Relaxed crystal structures

Cr2O3 (R-3c), relaxed in PBEsol:
{"group": "R-3c", "cell": {"a": 4.842, "c": 13.731}, "sites": [["Cr", "12c", 0, 0, 0.1563], ["O", "18e", 0.3153, 0, 0.25]]}
